Relaxed structures from a DFT study of the aqueous cleavage of the Si-N bond of Si(NHSiH3)2(NH2)-NHSiH3 (a cluster model of silicon nitride) by OH⁻; 3 further explicit waters

They can include metastable forms and fragments. Learned potentials proposed many of the starting structures.

The reactants' complex (21 H, 4 N, 4 O and 4 Si atoms, charge -1, singlet), relaxed in B3LYP-D4 in a continuum of water:
33
pbc="F F F"
N -1.024 1.117 1.388
Si -0.087 0.985 -0.062
N 0.465 -0.629 -0.227
Si 2.081 -1.139 -0.497
N -0.934 1.359 -1.52
Si -1.029 0.332 -2.904
N 1.227 2.092 0.045
Si 1.802 3.107 -1.228
O -1.281 -2.662 0.782
O 0.589 -0.107 3.413
O -3.273 -1.019 0.646
O 0.533 -2.774 2.588
H -1.854 0.517 1.411
H -1.298 2.062 1.66
H -0.186 -1.386 0.074
H 2.993 -0.926 0.663
H 2.072 -2.595 -0.793
H 2.693 -0.428 -1.65
H -1.476 2.222 -1.561
H -1.763 1.075 -3.962
H -1.762 -0.937 -2.647
H 0.31 -0.034 -3.432
H 1.741 2.138 0.925
H 0.835 4.176 -1.597
H 2.102 2.346 -2.468
H 3.052 3.758 -0.757
H -1.385 -3.467 0.256
H 0.03 0.348 2.735
H 0.58 -1.054 3.139
H -3.26 -0.65 -0.249
H -2.501 -1.69 0.665
H 0.215 -3.353 3.295
H -0.207 -2.784 1.87

The products' complex (21 H, 4 N, 4 O and 4 Si atoms, charge -1, singlet), relaxed in B3LYP-D4 in a continuum of water:
33
pbc="F F F"
N 1.584 0.546 0.999
Si 0.429 0.561 -0.299
N 0.719 1.778 -1.513
Si -0.403 2.936 -2.113
N 0.677 -0.935 -1.142
Si 0.654 -1.149 -2.85
N 0.845 -1.829 2.825
Si 1.247 -3.407 2.242
O -3.106 0.05 -1.173
O -1.518 2.912 1.786
O -1.83 -0.976 2.162
O -1.043 0.804 0.288
H 1.538 1.319 1.663
H 2.561 0.384 0.752
H 1.666 1.851 -1.886
H 0.256 3.699 -3.204
H -0.856 3.914 -1.085
H -1.633 2.304 -2.662
H 0.726 -1.789 -0.588
H 0.689 -2.609 -3.13
H 1.823 -0.529 -3.533
H -0.561 -0.584 -3.496
H 1.009 -1.643 3.816
H 0.495 -4.418 3.028
H 0.839 -3.474 0.816
H 2.692 -3.769 2.314
H -2.31 0.349 -0.634
H -1.438 3.674 1.194
H -1.327 2.117 1.197
H -1.561 -0.312 1.469
H -0.966 -1.347 2.461
H 1.179 -1.028 2.263
H -3.077 0.6 -1.969

An intermediate (21 H, 4 N, 4 O and 4 Si atoms, charge -1, singlet), relaxed in B3LYP-D4 in a continuum of water:
33
pbc="F F F"
N 1.722 1.069 0.506
Si -0.006 -0.212 0.467
N -1.451 -1.291 0.424
Si -2.194 -1.922 -0.982
N 0.921 -1.245 1.53
Si 0.568 -2.902 1.838
N -0.86 1.195 1.089
Si -2.556 1.243 1.414
O 3.658 0.446 -1.878
O -0.499 3.014 -1.378
O 0.218 -0.324 -1.178
O 1.404 1.565 -2.544
H 2.518 0.647 0.015
H 2.033 1.298 1.453
H -1.891 -1.56 1.301
H -1.338 -2.854 -1.768
H -3.392 -2.703 -0.556
H -2.676 -0.885 -1.936
H 1.818 -0.929 1.892
H 0.445 -3.744 0.618
H 1.712 -3.441 2.628
H -0.659 -3.129 2.649
H -0.727 2.442 -0.62
H -3.391 1.076 0.198
H -3.035 0.264 2.427
H -2.84 2.6 1.963
H 4.344 1.128 -1.9
H 1.546 1.958 0.032
H 0.221 2.499 -1.859
H 2.807 0.914 -2.186
H 0.697 0.397 -1.701
H 1.214 1.44 -3.484
H -0.328 1.947 1.526

An intermediate (21 H, 4 N, 4 O and 4 Si atoms, charge -1, singlet), relaxed in B3LYP-D4 in a continuum of water:
33
pbc="F F F"
N -0.05 0.681 2.179
Si -0.286 0.894 0.453
N 0.935 0.335 -0.654
Si 2.263 1.247 -1.252
N -1.871 1.364 -0.132
Si -2.224 2.835 -0.95
N -1.012 -1.122 0.464
Si -1.835 -1.71 -0.999
O 0.373 2.509 0.375
O 2.258 -1.002 2.486
O 1.476 -2.687 -1.577
O 1.154 -2.853 0.964
H -0.675 0.072 2.704
H 0.094 1.536 2.713
H 0.968 -0.645 -0.932
H 3.177 1.781 -0.205
H 1.888 2.39 -2.126
H 3.071 0.315 -2.089
H -2.673 0.757 0.02
H -1.345 3.069 -2.126
H -2.144 4.056 -0.101
H -3.626 2.743 -1.443
H -1.66 -1.204 1.255
H -1.23 -1.116 -2.206
H -1.737 -3.187 -1.067
H -3.261 -1.324 -0.899
H 0.051 3.13 1.04
H 1.891 -1.768 1.947
H 1.531 -0.336 2.413
H 2.408 -2.467 -1.717
H 1.381 -2.813 -0.563
H 0.915 -3.721 1.319
H -0.207 -1.761 0.707
